Relaxed point defects in Zn2AlGa3O8 (R-3m)

Each is one defect in a periodic cell, named by the atoms that it adds and removes. Nearby atoms may have rearranged, and its site needn't be the most stable one. Unless it was free, the lattice is the bulk crystal's, which may come from another functional.

One interstitial Ga atom (Al6Ga19O48Zn12, charge +1), loosely relaxed in r2SCAN:
85
Lattice="-2.9309 -1.6922 9.4948 -5.8618 -6.7687 -4.7474 2.9309 -8.4608 4.7474" pbc="T T T"
Ga -4.388 -5.941 -2.388
O -5.858 -6.761 -1.349
O -4.549 -9.396 -1.206
O -2.882 -6.648 -1.236
Zn -2.907 -8.496 -0.625
Al -2.938 -15.2 -0.009
Al -5.858 -10.15 -0.009
Al -2.825 -5.18 -0.021
Zn -2.929 -11.827 0.64
Zn -5.859 -6.725 0.599
O -2.924 -13.704 1.197
O -4.567 -10.89 1.19
O -1.265 -10.926 1.194
O -5.871 -8.626 1.189
O -1.573 -5.869 1.195
O -4.196 -5.846 1.18
O -2.864 -3.625 1.203
O -2.894 -8.455 1.319
O 0.028 -3.369 1.356
Ga -1.42 -9.29 2.311
Ga -4.405 -9.24 2.296
Ga -4.375 -14.356 2.384
Ga -7.317 -9.297 2.374
Ga -2.894 -6.782 2.359
Ga -4.35 -4.292 2.412
Ga -1.422 -4.253 2.373
Ga -0.016 -1.686 2.398
O 0.079 -10.151 3.332
O -5.815 -10.173 3.426
O -2.881 -5.11 3.393
O -1.169 -12.896 3.493
O -4.626 -12.789 3.544
O -3.004 -9.899 3.486
O -7.477 -7.708 3.549
O -4.22 -7.677 3.523
O -1.59 -7.728 3.529
O 1.64 -7.702 3.537
O -1.295 -2.639 3.549
O 0.018 -4.892 3.553
Zn -5.847 -6.786 4.119
Zn 0.02 -6.768 4.13
Ga -1.645 -11.395 4.505
Zn -4.027 -11.285 4.516
Al -2.91 -8.404 4.724
Zn -2.897 -5.088 5.336
Zn -5.998 -10.068 5.408
Zn 0.079 -10.036 5.387
O -5.818 -11.997 5.912
O -4.216 -9.293 5.891
O -2.943 -6.953 5.928
O -4.507 -4.144 5.904
O -1.303 -4.12 5.946
O -4.566 -14.288 5.954
O -7.539 -9.19 5.954
O 1.648 -9.182 5.954
O -1.626 -9.14 5.982
O -5.825 -6.825 6.063
O 0.008 -6.769 6.087
O -2.993 -11.892 6.155
Ga -5.754 -5.123 7.034
Ga -5.856 -15.23 7.117
Ga -7.32 -12.684 7.123
Ga -4.375 -7.645 7.101
Ga -1.467 -7.59 7.132
Ga -0.037 -5.087 7.071
Ga -4.403 -12.739 7.195
Ga -2.892 -10.153 7.171
O -2.931 -8.472 8.14
O -5.873 -13.534 8.156
O -2.897 -13.376 8.31
O -4.207 -11.11 8.317
O -1.587 -11.121 8.276
O 0.006 -8.281 8.294
O -4.497 -6.05 8.273
O -1.323 -6.013 8.291
O -2.901 -3.187 8.3
Zn 0.02 -10.153 8.879
Zn -2.93 -5.062 8.894
Al -2.895 -11.858 9.484
Al -0.028 -6.804 9.488
Zn -2.892 -8.478 10.091
O -2.886 -10.347 10.656
O -1.3 -7.505 10.695
O 0.024 -10.142 10.835
Ga -1.415 -10.995 11.835

One interstitial Ga atom (Al6Ga19O48Zn12, charge +2, atomic moments summing to 0.9 μB), loosely relaxed in r2SCAN:
85
Lattice="-2.9309 -1.6922 9.4948 -5.8618 -6.7687 -4.7474 2.9309 -8.4608 4.7474" pbc="T T T"
Ga -4.415 -5.911 -2.37
Ga -5.87 -8.452 -2.341
O -5.861 -6.75 -1.34
O -4.541 -9.391 -1.207
O -2.907 -6.615 -1.225
Zn -2.905 -8.486 -0.629
Al -5.852 -10.149 -0.01
Al -2.829 -5.169 -0.01
Zn -2.926 -11.823 0.624
Zn -5.862 -6.737 0.607
O -2.925 -13.69 1.203
O -4.561 -10.897 1.198
O -1.257 -10.922 1.179
O -5.863 -8.635 1.2
O -4.195 -5.851 1.189
O -1.577 -5.858 1.2
O -2.911 -3.601 1.178
O -2.896 -8.495 1.339
O 0.023 -3.369 1.353
Ga -4.402 -9.276 2.305
Ga -1.399 -9.286 2.293
Ga -4.379 -14.358 2.381
Ga -7.317 -9.297 2.375
Ga -2.895 -6.792 2.36
Ga -4.337 -4.299 2.418
Ga -1.417 -4.251 2.375
O -5.789 -10.188 3.442
O 0.033 -10.178 3.363
O -2.877 -5.111 3.392
O -4.63 -12.81 3.527
O -1.213 -12.817 3.537
O -7.468 -7.707 3.549
O -4.203 -7.737 3.528
O -1.6 -7.749 3.525
O 1.637 -7.706 3.535
O -1.297 -2.64 3.545
O -2.907 -10.025 3.584
O 0.02 -4.893 3.554
Zn -5.835 -6.796 4.12
Zn 0.015 -6.771 4.119
Zn -4.166 -11.29 4.523
Ga -1.664 -11.346 4.525
Al -2.904 -8.418 4.74
Zn -2.889 -5.091 5.344
Zn -6.008 -10.019 5.435
Zn 0.116 -10.03 5.415
O -4.56 -14.276 5.945
O -5.793 -11.979 5.894
O -4.218 -9.284 5.901
O -2.937 -6.963 5.927
O -4.503 -4.138 5.907
O -1.299 -4.119 5.949
O -2.908 -11.833 6.025
O -7.547 -9.166 5.969
O -1.621 -9.183 5.966
O 1.667 -9.173 5.96
O -5.842 -6.806 6.079
O -0.005 -6.785 6.075
Ga -5.746 -5.111 7.024
Ga -5.851 -15.229 7.117
Ga -7.321 -12.683 7.124
Ga -4.378 -7.637 7.105
Ga -1.464 -7.602 7.126
Ga -0.048 -5.106 7.054
Ga -4.398 -12.735 7.164
Ga -2.896 -10.139 7.178
O -5.864 -13.525 8.141
O -2.932 -8.47 8.139
O -2.899 -13.373 8.267
O -4.2 -11.116 8.276
O -1.597 -11.127 8.265
O -0.006 -8.295 8.287
O -4.516 -6.044 8.273
O -1.329 -6.022 8.281
O -2.904 -3.19 8.299
Zn 0.016 -10.162 8.883
Zn -2.928 -5.067 8.89
Al -5.862 -16.881 9.485
Al -2.892 -11.86 9.475
Al -0.038 -6.817 9.475
Zn -2.888 -8.466 10.094
O -2.878 -10.345 10.655
O -1.295 -7.498 10.696
O 0.024 -10.142 10.837
Ga -1.415 -10.996 11.844

One interstitial Al atom (Al7Ga18O48Zn12, charge +3), loosely relaxed in r2SCAN:
85
Lattice="-2.9309 -1.6922 9.4948 -5.8618 -6.7687 -4.7474 2.9309 -8.4608 4.7474" pbc="T T T"
Ga -5.835 -8.472 -2.409
Ga -4.4 -5.936 -2.4
O -5.898 -6.793 -1.331
O -4.639 -9.411 -1.178
O -2.939 -6.629 -1.246
Zn -2.965 -8.498 -0.629
Al -2.898 -5.146 -0.098
Al -5.843 -10.209 0.045
Zn -2.938 -11.858 0.604
Zn -5.656 -6.662 0.626
O -1.324 -10.924 1.143
O -5.95 -8.614 1.142
O -2.942 -13.736 1.199
O -4.561 -10.909 1.216
O -1.626 -5.786 1.152
O -4.137 -5.746 1.167
O -2.974 -8.447 1.326
O -0.024 -3.396 1.366
O -2.954 -3.28 1.421
Ga -4.389 -14.354 2.335
Ga -1.501 -9.319 2.29
Ga -4.408 -9.313 2.37
Ga -2.894 -6.771 2.361
Ga -4.448 -4.283 2.383
Ga -1.47 -4.262 2.356
Ga 1.436 -4.24 2.381
O -0.027 -10.18 3.233
O -5.863 -10.165 3.392
O -2.931 -5.087 3.369
O -1.294 -12.799 3.544
O -2.927 -9.974 3.541
O -4.267 -7.694 3.489
O -1.632 -7.743 3.542
O -1.517 -2.486 3.46
O -4.593 -12.845 3.571
O -7.516 -7.723 3.58
O 1.569 -7.745 3.575
O -0.059 -4.868 3.567
Zn -2.932 -11.858 4.126
Zn -5.891 -6.786 4.126
Zn -0.034 -6.769 4.149
Al 2.908 -8.479 4.745
Al -2.995 -8.445 4.666
Al -5.894 -13.476 4.795
Zn 0.098 -10.067 5.032
Zn -5.867 -10.155 5.35
Zn -2.93 -5.076 5.328
O -4.574 -14.386 5.886
O -7.502 -9.233 5.941
O -4.202 -9.231 5.885
O -2.908 -7.003 5.891
O -4.562 -4.158 5.886
O -5.872 -12.029 5.97
O 1.595 -9.235 5.96
O -1.312 -4.137 5.955
O -2.966 -11.888 6.09
O -1.425 -9.377 6.144
O -5.86 -6.804 6.075
O -0.024 -6.786 6.115
Ga -5.875 -5.111 7.035
Ga -4.422 -12.712 7.134
Ga -3.04 -10.186 7.1
Ga -4.396 -7.628 7.081
Ga -1.506 -7.609 7.103
Ga -0.009 -5.093 7.129
Ga -1.503 -2.591 7.212
Al -0.227 -10.288 7.48
O -5.89 -13.545 8.136
O -2.953 -8.477 8.101
O 0.018 -8.546 8.183
O -2.952 -13.371 8.274
O -4.26 -11.109 8.286
O -1.616 -11.079 8.267
O -1.306 -6.081 8.311
O -4.571 -6.018 8.277
O -2.986 -3.236 8.32
Zn -2.944 -5.111 8.893
Al -2.937 -11.846 9.477
Zn 1.094 -9.51 9.555
Zn -2.917 -8.468 10.06
O -2.954 -10.334 10.642
O -1.302 -7.531 10.691
O -0.007 -10.16 10.928
Ga -1.482 -11.013 11.794
Ga -0.07 -8.474 11.954

O in place of one Zn atom (Al6Ga18O49Zn11, charge +2), loosely relaxed in r2SCAN:
84
Lattice="-2.9309 -1.6922 9.4948 -5.8618 -6.7687 -4.7474 2.9309 -8.4608 4.7474" pbc="T T T"
Al -5.857 -6.774 -4.711
Ga -4.287 -5.864 -2.451
O -2.901 -6.568 -1.262
O -4.589 -9.406 -1.21
O -5.654 -6.655 -0.961
Zn -2.944 -8.448 -0.627
Al -2.875 -5.045 -0.123
O -5.585 -6.608 0.398
Zn -2.925 -11.853 0.632
O -4.438 -5.942 0.887
O -4.566 -10.953 1.194
O -1.294 -10.908 1.185
O -5.867 -8.75 1.227
O -1.736 -5.873 1.154
O -3.001 -3.642 1.161
O -2.933 -13.757 1.308
O -2.933 -8.468 1.334
O -0.04 -3.455 1.32
Ga -0.009 -1.826 2.32
Ga -7.332 -9.29 2.4
Ga -4.391 -9.333 2.358
Ga -1.453 -9.338 2.369
Ga -2.864 -6.856 2.412
Ga -1.505 -4.272 2.355
Ga 1.456 -4.274 2.375
O -3.019 -5.132 3.312
O -5.872 -10.155 3.416
O 0.025 -10.158 3.404
O -4.551 -12.799 3.55
O -1.269 -12.764 3.489
O -2.925 -9.986 3.531
O -4.215 -7.716 3.513
O -0.045 -4.91 3.528
O -1.323 -2.651 3.526
O -7.486 -7.706 3.61
O -1.599 -7.737 3.553
O 1.638 -7.708 3.609
Zn -2.916 -11.861 4.131
Zn 0.005 -6.774 4.133
Zn -5.832 -6.748 4.057
Al -2.92 -8.49 4.737
Al -0.02 -3.415 4.746
Zn -2.943 -5.082 5.325
Zn -0.01 -10.166 5.357
Zn -5.865 -10.148 5.368
O -4.233 -9.215 5.924
O -1.618 -9.222 5.949
O -2.914 -6.957 5.906
O -1.334 -4.151 5.942
O -4.538 -4.109 5.929
O -4.635 -14.233 5.996
O -5.897 -12.013 5.955
O -5.814 -6.743 6.033
O -2.918 -11.842 6.101
O -7.516 -9.218 6.056
O 1.644 -9.216 6.072
O -0.033 -6.751 6.084
Ga -4.408 -12.67 7.132
Ga -2.945 -10.129 7.124
Ga -4.36 -7.603 7.063
Ga -1.476 -7.616 7.116
Ga 1.373 -7.555 7.079
Ga -5.821 -5.05 7.073
Ga -0.025 -5.059 7.13
Ga -5.85 -15.236 7.156
Ga -1.483 -12.57 7.185
O -2.933 -8.442 8.133
O -5.878 -13.537 8.172
O -4.525 -6.003 8.249
O -2.914 -13.317 8.279
O -4.238 -11.075 8.292
O -1.613 -11.033 8.323
O 0.027 -8.26 8.298
O -1.296 -6.021 8.295
O -2.923 -3.192 8.349
Zn 0.041 -10.112 8.942
Zn -2.913 -5.08 8.852
Al -2.931 -11.812 9.502
Al -0.013 -6.759 9.503
Zn -2.948 -8.469 10.09
O -2.935 -10.327 10.713
O -1.327 -7.541 10.698
O 0.001 -10.145 10.892
Ga -1.459 -10.985 11.891

O in place of one Zn atom (Al6Ga18O49Zn11, charge -2), loosely relaxed in r2SCAN:
84
Lattice="-2.9309 -1.6922 9.4948 -5.8618 -6.7687 -4.7474 2.9309 -8.4608 4.7474" pbc="T T T"
Ga -5.827 -8.441 -2.341
Ga -4.415 -5.943 -2.348
O -5.853 -6.777 -1.426
O -4.502 -9.438 -1.212
O -2.901 -6.577 -1.212
Zn -2.946 -8.433 -0.598
Al -5.833 -10.15 0.013
Al -2.916 -5.072 0.013
Zn -2.9 -11.873 0.564
O -2.919 -13.732 1.155
O -4.512 -10.96 1.183
O -1.3 -10.903 1.182
O -5.856 -8.755 1.208
O -4.087 -5.755 1.221
O -1.549 -5.808 1.19
O -2.851 -3.519 1.193
O -2.909 -8.465 1.346
O 0.053 -3.371 1.355
Ga -7.296 -9.313 2.33
Ga -4.423 -9.285 2.331
Ga -2.946 -6.744 2.339
Ga -4.37 -14.424 2.386
Ga -5.831 -11.858 2.354
Ga -1.483 -9.32 2.367
Ga -4.35 -4.237 2.355
Ga -1.423 -4.226 2.368
O -5.851 -10.202 3.405
O -0.021 -10.166 3.39
O -2.861 -5.055 3.414
O -4.57 -12.816 3.549
O -1.294 -12.772 3.539
O -2.951 -9.987 3.531
O -7.51 -7.732 3.529
O -4.234 -7.709 3.542
O -1.634 -7.705 3.53
O 1.607 -7.733 3.549
O 0.044 -4.898 3.549
O -1.267 -2.646 3.547
Zn -5.885 -6.736 4.013
Zn -0.01 -6.768 4.126
Zn -2.938 -11.902 4.178
Al -8.766 -8.486 4.745
Al -2.952 -8.473 4.713
Zn -5.837 -10.204 5.348
Zn -2.932 -5.067 5.345
Zn 0.005 -10.134 5.35
O -4.838 -14.755 5.607
O -5.784 -12.121 5.923
O -7.446 -9.243 5.917
O -4.232 -9.224 5.934
O -1.627 -9.187 5.891
O 1.643 -9.233 5.904
O -2.949 -6.954 5.913
O -1.291 -4.205 5.939
O -4.55 -4.157 5.982
O -2.845 -11.74 6.117
O -5.884 -6.781 6.062
O 0.021 -6.774 6.076
O -3.68 -14.196 6.277
Ga -7.294 -12.712 7.109
Ga -2.881 -10.124 7.131
Ga -4.419 -7.615 7.082
Ga -1.478 -7.598 7.051
Ga -5.881 -5.102 7.097
Ga -4.306 -12.662 7.159
O -5.805 -13.592 8.081
O -2.938 -8.442 8.111
O -0.082 -8.303 8.184
O -4.215 -11.068 8.309
O -1.578 -11.046 8.314
O -4.553 -6.016 8.276
O -1.323 -6.021 8.269
O -2.915 -3.222 8.305
O -2.814 -13.278 8.4
Zn 0.084 -10.121 8.911
Zn -2.939 -5.083 8.899
Al -0.064 -6.812 9.426
Al -2.875 -11.814 9.512
Zn -2.944 -8.493 10.065
O -2.926 -10.346 10.704
O -1.37 -7.525 10.674
O -0.058 -10.272 10.853
Ga -0.051 -8.536 11.841
Ga -1.468 -11.047 11.904

O in place of one Zn atom (Al6Ga18O49Zn11, charge +1, atomic moments summing to 0.9 μB), loosely relaxed in r2SCAN:
84
Lattice="-2.9309 -1.6922 9.4948 -5.8618 -6.7687 -4.7474 2.9309 -8.4608 4.7474" pbc="T T T"
Al -5.858 -6.771 -4.713
Ga -4.288 -5.868 -2.441
O -2.879 -6.571 -1.264
O -4.587 -9.407 -1.191
O -5.623 -6.63 -1.026
Zn -2.945 -8.451 -0.626
Al -2.871 -5.044 -0.12
O -5.522 -6.572 0.353
Zn -2.937 -11.853 0.635
O -4.373 -5.895 0.876
O -4.572 -10.967 1.207
O -1.297 -10.911 1.179
O -5.881 -8.765 1.237
O -1.718 -5.86 1.158
O -2.983 -3.625 1.16
O -2.93 -13.754 1.301
O -2.931 -8.471 1.331
O -0.043 -3.44 1.329
Ga -0.003 -1.813 2.347
Ga -7.321 -9.291 2.39
Ga -4.422 -9.324 2.35
Ga -1.458 -9.338 2.36
Ga -2.875 -6.849 2.393
Ga -1.498 -4.264 2.36
Ga 1.447 -4.271 2.399
O -3.023 -5.129 3.303
O -5.879 -10.176 3.433
O 0.023 -10.15 3.403
O -1.258 -12.746 3.484
O -2.927 -9.978 3.525
O -4.216 -7.712 3.516
O -1.604 -7.732 3.547
O -0.058 -4.909 3.546
O -1.332 -2.649 3.538
O -4.553 -12.791 3.566
O -7.49 -7.707 3.612
O 1.633 -7.71 3.608
Zn -2.917 -11.86 4.122
Zn -5.84 -6.752 4.05
Zn 0.006 -6.77 4.146
Al -2.922 -8.49 4.732
Al -0.033 -3.408 4.774
Zn -2.951 -5.089 5.311
Zn -5.872 -10.158 5.376
Zn -0.003 -10.163 5.356
O -4.233 -9.219 5.917
O -1.615 -9.225 5.94
O -2.911 -6.962 5.904
O -4.541 -4.113 5.922
O -4.654 -14.235 6.002
O -5.918 -12.01 5.971
O -7.516 -9.216 6.048
O -5.81 -6.742 6.031
O -1.349 -4.183 5.951
O -2.926 -11.833 6.086
O 1.646 -9.211 6.08
O -0.022 -6.771 6.096
Ga -5.841 -15.227 7.145
Ga -4.42 -12.692 7.116
Ga -1.494 -12.587 7.147
Ga -2.948 -10.136 7.115
Ga -4.354 -7.606 7.061
Ga -1.465 -7.624 7.119
Ga 1.395 -7.555 7.116
Ga -0.03 -5.069 7.142
Ga -5.82 -5.047 7.07
O -2.927 -8.452 8.13
O -5.895 -13.535 8.189
O -4.516 -6 8.247
O -2.916 -13.325 8.273
O -4.237 -11.082 8.285
O -1.616 -11.047 8.309
O 0.024 -8.272 8.31
O -1.302 -6.038 8.306
O -2.931 -3.19 8.349
Zn 0.035 -10.122 8.946
Zn -2.902 -5.074 8.86
Al -2.933 -11.82 9.491
Al -0.013 -6.77 9.528
Zn -2.949 -8.466 10.09
O -2.937 -10.331 10.7
O -1.356 -7.534 10.714
O -0.01 -10.151 10.889
Ga -1.461 -10.98 11.889

O in place of one Zn atom (Al6Ga18O49Zn11, charge -1, atomic moments summing to 0.9 μB), loosely relaxed in r2SCAN:
84
Lattice="-2.9309 -1.6922 9.4948 -5.8618 -6.7687 -4.7474 2.9309 -8.4608 4.7474" pbc="T T T"
Ga -4.421 -5.942 -2.353
Ga -5.824 -8.448 -2.349
O -5.853 -6.783 -1.429
O -4.495 -9.443 -1.219
O -2.917 -6.566 -1.205
Zn -2.961 -8.412 -0.59
Al -5.828 -10.16 0.006
Al -2.936 -5.061 0.006
Zn -2.895 -11.875 0.562
O -2.916 -13.735 1.141
O -4.508 -10.963 1.171
O -1.306 -10.895 1.18
O -5.856 -8.759 1.2
O -1.58 -5.818 1.187
O -4.146 -5.744 1.224
O -2.866 -3.524 1.196
O 0.066 -3.396 1.347
O -2.923 -8.454 1.35
Ga -5.827 -11.854 2.342
Ga -7.29 -9.323 2.325
Ga -4.427 -9.287 2.332
Ga -2.969 -6.748 2.346
Ga -4.36 -14.425 2.369
Ga -0.029 -11.865 2.354
Ga -1.486 -9.307 2.368
Ga -4.34 -4.211 2.371
Ga -1.423 -4.234 2.362
O -5.85 -10.206 3.402
O -0.026 -10.164 3.385
O -2.876 -5.056 3.408
O -4.557 -12.814 3.543
O -1.307 -12.769 3.542
O -2.952 -9.973 3.535
O -7.511 -7.729 3.518
O -4.248 -7.703 3.546
O -1.644 -7.702 3.535
O 0.058 -4.913 3.531
O -1.262 -2.655 3.54
O 1.595 -7.745 3.559
Zn -5.885 -6.751 4.074
Zn -0.026 -6.773 4.14
Zn -2.936 -11.864 4.155
Al -8.764 -8.5 4.748
Al -2.956 -8.465 4.72
Zn -5.833 -10.19 5.341
Zn 0.006 -10.136 5.341
Zn -2.932 -5.078 5.347
O -4.705 -14.742 5.573
O -5.753 -12.127 5.918
O -7.444 -9.25 5.912
O -4.235 -9.22 5.944
O -1.625 -9.194 5.905
O 1.643 -9.245 5.903
O -2.949 -6.956 5.925
O -1.292 -4.207 5.927
O -4.557 -4.157 5.964
O -2.883 -11.767 6.118
O -5.884 -6.776 6.074
O 0.019 -6.784 6.088
O -3.649 -14.312 6.305
Ga -7.284 -12.712 7.109
Ga -2.885 -10.112 7.128
Ga -4.417 -7.608 7.1
Ga -1.473 -7.603 7.065
Ga -4.317 -12.593 7.18
O -5.76 -13.604 8.055
O -2.93 -8.437 8.126
O -0.05 -8.293 8.223
O -1.589 -11.055 8.309
O -4.219 -11.042 8.321
O -4.56 -6.008 8.28
O -1.32 -6.016 8.272
O -2.916 -3.219 8.287
O -2.869 -13.286 8.367
Zn 0.08 -10.141 8.895
Zn -2.944 -5.077 8.889
Al -0.054 -6.774 9.402
Al -2.891 -11.812 9.518
Zn -2.935 -8.472 10.082
O -2.925 -10.334 10.704
O -1.286 -7.551 10.669
O -0.05 -10.235 10.85
Ga -1.474 -11.058 11.894
Ga -0.088 -8.565 11.882

O in place of one Ga atom (Al6Ga17O49Zn12, charge +1, atomic moments summing to 1.8 μB), loosely relaxed in r2SCAN:
84
Lattice="-2.9309 -1.6922 9.4948 -5.8618 -6.7687 -4.7474 2.9309 -8.4608 4.7474" pbc="T T T"
Ga -4.396 -5.939 -2.373
O -5.868 -6.8 -1.361
O -4.58 -9.425 -1.208
O -2.937 -6.588 -1.206
Zn -2.951 -8.458 -0.577
Al -2.912 -5.103 -0.003
Zn -2.924 -11.855 0.596
Zn -5.896 -6.809 0.591
O -4.366 -5.704 1.044
O -4.595 -10.977 1.147
O -1.573 -5.733 1.096
O -2.92 -13.734 1.193
O -1.294 -10.931 1.187
O -5.861 -8.667 1.172
O -2.95 -8.597 1.325
O -2.947 -3.585 1.251
O 0.023 -3.376 1.327
Ga -4.344 -9.381 2.247
Ga -1.504 -9.264 2.314
Ga -1.422 -4.271 2.28
Ga -0.021 -11.834 2.383
Ga -7.319 -9.307 2.364
Ga 0.006 -1.71 2.361
O -3.233 -6.621 2.914
O -5.812 -10.108 3.358
O -0.023 -10.143 3.389
O -4.552 -12.79 3.544
O -7.478 -7.71 3.54
O 1.646 -7.711 3.549
O -3.109 -5.282 3.48
O -0.038 -4.93 3.515
O -1.35 -2.714 3.519
O -1.313 -12.78 3.554
O -2.982 -9.924 3.57
O -1.475 -7.849 3.705
O -4.143 -7.449 3.67
Zn -2.944 -11.826 4.113
Zn 0.059 -6.755 4.166
Zn -6.002 -6.664 4.192
Al -5.854 -13.542 4.747
Al -0.03 -3.423 4.711
Al -2.865 -8.509 4.812
Zn -5.856 -10.151 5.325
Zn 0.019 -10.172 5.349
Zn -2.941 -5.11 5.525
O -4.555 -14.293 5.943
O -5.867 -12.024 5.928
O -7.477 -9.221 5.933
O -4.239 -9.187 5.927
O 1.633 -9.235 5.938
O -1.313 -4.155 5.944
O -4.562 -4.141 5.944
O -1.608 -9.255 5.986
O -2.891 -6.984 5.982
O -2.972 -11.81 6.074
O -5.859 -6.768 6.106
O 0.005 -6.793 6.113
Ga -4.43 -12.673 7.107
Ga -1.537 -12.657 7.051
Ga -2.956 -10.15 7.147
Ga -4.4 -7.617 7.134
Ga 1.475 -7.629 7.116
Ga 0.006 -5.095 7.122
Ga -1.446 -7.637 7.162
O -5.871 -13.542 8.133
O -2.935 -8.474 8.155
O -2.952 -13.332 8.257
O -4.245 -11.086 8.293
O -1.62 -11.127 8.292
O 0.012 -8.29 8.309
O -4.565 -5.994 8.281
O -1.295 -6.014 8.3
O -2.921 -3.206 8.284
Zn 0 -10.172 8.884
Zn -2.926 -5.08 8.874
Al -2.938 -11.847 9.489
Al -2.923 -1.708 9.492
Zn -2.956 -8.466 10.122
O -2.926 -10.342 10.685
O -1.307 -7.529 10.684
O 0.005 -10.163 10.841
Ga -1.461 -5.93 11.849
Ga -1.469 -10.997 11.87
Ga -0.004 -8.465 11.85

O in place of one Ga atom (Al6Ga17O49Zn12, charge -1), loosely relaxed in r2SCAN:
84
Lattice="-2.9309 -1.6922 9.4948 -5.8618 -6.7687 -4.7474 2.9309 -8.4608 4.7474" pbc="T T T"
Ga -5.846 -8.446 -2.375
Ga -4.407 -5.905 -2.369
O -5.87 -6.772 -1.36
O -4.542 -9.383 -1.199
O -2.941 -6.586 -1.195
Zn -2.908 -8.45 -0.554
Al -2.913 -5.116 0.037
Zn -2.95 -11.822 0.601
Zn -5.795 -6.755 0.624
O -1.418 -5.59 0.958
O -4.265 -5.738 1.118
O -2.955 -13.713 1.182
O -4.585 -10.918 1.189
O -1.288 -10.946 1.164
O -5.901 -8.65 1.172
O -2.945 -8.595 1.336
O -2.926 -3.547 1.251
O 0.089 -3.308 1.328
Ga -1.537 -9.323 2.289
Ga -4.417 -4.305 2.294
Ga -1.371 -4.255 2.254
Ga -0.025 -11.842 2.372
Ga -4.406 -9.215 2.369
O -2.625 -6.604 2.87
O -5.919 -10.206 3.366
O -0.054 -10.089 3.376
O -4.558 -12.794 3.537
O -1.31 -12.764 3.537
O -7.53 -7.711 3.532
O 1.602 -7.699 3.536
O -2.731 -5.236 3.452
O 0.05 -4.877 3.515
O -1.301 -2.672 3.515
O -2.893 -9.957 3.572
O -1.735 -7.517 3.675
O -4.482 -7.974 3.774
Zn -2.929 -11.839 4.133
Zn -5.888 -6.786 4.146
Zn 0.063 -6.7 4.158
Al 2.919 -8.461 4.736
Al 0.006 -3.382 4.731
Al -3.085 -8.498 4.783
Zn -0.021 -10.158 5.344
Zn -5.867 -10.122 5.313
Zn -2.952 -5.116 5.455
O -4.544 -14.298 5.932
O -5.836 -12.022 5.921
O -7.493 -9.187 5.927
O -1.646 -9.204 5.914
O 1.616 -9.214 5.931
O -1.325 -4.152 5.912
O -4.559 -4.134 5.934
O -4.264 -9.278 6.049
O -2.984 -6.977 5.981
O -2.945 -11.834 6.088
O -5.887 -6.771 6.11
O -0.016 -6.779 6.095
Ga -7.281 -12.657 7.103
Ga -4.382 -12.696 7.103
Ga -2.918 -10.179 7.136
Ga -1.48 -7.638 7.113
Ga 1.465 -7.622 7.115
Ga -0.003 -5.077 7.113
Ga -1.482 -2.549 7.109
Ga -4.42 -7.628 7.16
O -5.842 -13.535 8.133
O -2.904 -8.497 8.142
O -4.576 -5.958 8.232
O -2.901 -13.381 8.282
O -1.584 -11.165 8.282
O -4.215 -11.121 8.309
O 0.004 -8.293 8.284
O -1.31 -6.041 8.283
O -2.964 -3.205 8.283
Zn 0.022 -10.178 8.867
Zn -2.944 -5.106 8.881
Al -2.92 -11.873 9.477
Al 0.009 -6.776 9.485
Zn -2.926 -8.462 10.103
O -2.942 -10.34 10.68
O -1.277 -7.519 10.688
O -0.021 -10.162 10.828
Ga 0.007 -8.462 11.846
Ga -1.49 -10.991 11.86

O in place of one Ga atom (Al6Ga17O49Zn12, charge -3), loosely relaxed in r2SCAN:
84
Lattice="-2.9309 -1.6922 9.4948 -5.8618 -6.7687 -4.7474 2.9309 -8.4608 4.7474" pbc="T T T"
Ga -4.413 -10.957 -2.385
Ga -4.419 -5.902 -2.388
O -5.893 -6.751 -1.382
O -4.553 -9.346 -1.211
O -2.965 -6.569 -1.219
Zn -2.931 -8.415 -0.567
Al -5.871 -10.113 -0.006
Al -2.966 -5.073 0.031
Zn -2.955 -11.78 0.61
Zn -5.827 -6.745 0.605
O -1.494 -5.565 0.955
O -4.335 -5.7 1.064
O -2.968 -13.702 1.171
O -4.609 -10.921 1.197
O -1.293 -10.944 1.163
O -5.89 -8.629 1.193
O -2.967 -3.507 1.163
O -2.945 -8.708 1.287
O 0.012 -3.329 1.351
Ga -1.502 -9.23 2.339
Ga -4.371 -9.217 2.373
Ga -4.371 -4.323 2.358
Ga -1.517 -4.329 2.37
Ga -0.034 -1.684 2.365
O -1.38 -7.017 2.737
O -5.898 -10.164 3.39
O -0.002 -10.167 3.351
O -1.335 -12.762 3.488
O -7.508 -7.705 3.533
O 1.634 -7.714 3.53
O -2.948 -4.825 3.454
O -1.292 -2.58 3.548
O -4.584 -12.792 3.557
O -2.963 -10.014 3.575
O 0.034 -4.804 3.565
O -4.318 -7.839 3.669
O -1.435 -8.028 3.937
Zn -5.825 -6.789 4.106
Zn 0.087 -6.669 4.131
Zn -2.932 -11.857 4.165
Al 2.911 -8.454 4.728
Al -3.036 -8.492 4.758
Zn -5.881 -10.133 5.336
Zn -0.059 -10.136 5.307
Zn -2.939 -5.122 5.301
O -4.584 -14.297 5.931
O -5.879 -12.025 5.927
O -7.517 -9.193 5.921
O 1.594 -9.191 5.917
O -4.556 -4.163 5.922
O -1.327 -4.133 5.945
O -1.669 -9.252 6.01
O -4.278 -9.245 6.012
O -2.965 -6.971 5.968
O -2.972 -11.841 6.112
O -5.892 -6.79 6.072
O -0.026 -6.756 6.109
Ga -4.404 -12.693 7.11
Ga -4.422 -7.607 7.147
Ga -1.504 -7.634 7.12
Ga 1.435 -7.608 7.112
Ga -0.021 -5.062 7.122
Ga -1.478 -2.543 7.114
Ga -2.951 -10.17 7.159
O -5.883 -13.53 8.131
O -2.959 -8.462 8.169
O -4.596 -5.97 8.209
O -2.965 -13.374 8.285
O -4.267 -11.112 8.297
O -1.674 -11.092 8.297
O -0.025 -8.289 8.295
O -1.334 -6.023 8.299
O -2.947 -3.21 8.293
Zn -0.032 -10.213 8.857
Zn -2.996 -5.118 8.909
Al -2.936 -11.876 9.477
Al -0.032 -6.78 9.491
Zn -3.024 -8.488 10.19
O -2.903 -10.391 10.643
O -1.322 -7.519 10.698
O -0.012 -10.16 10.833
Ga -2.961 -13.536 11.829
Ga -1.479 -11.03 11.843
Ga -0.015 -8.459 11.85
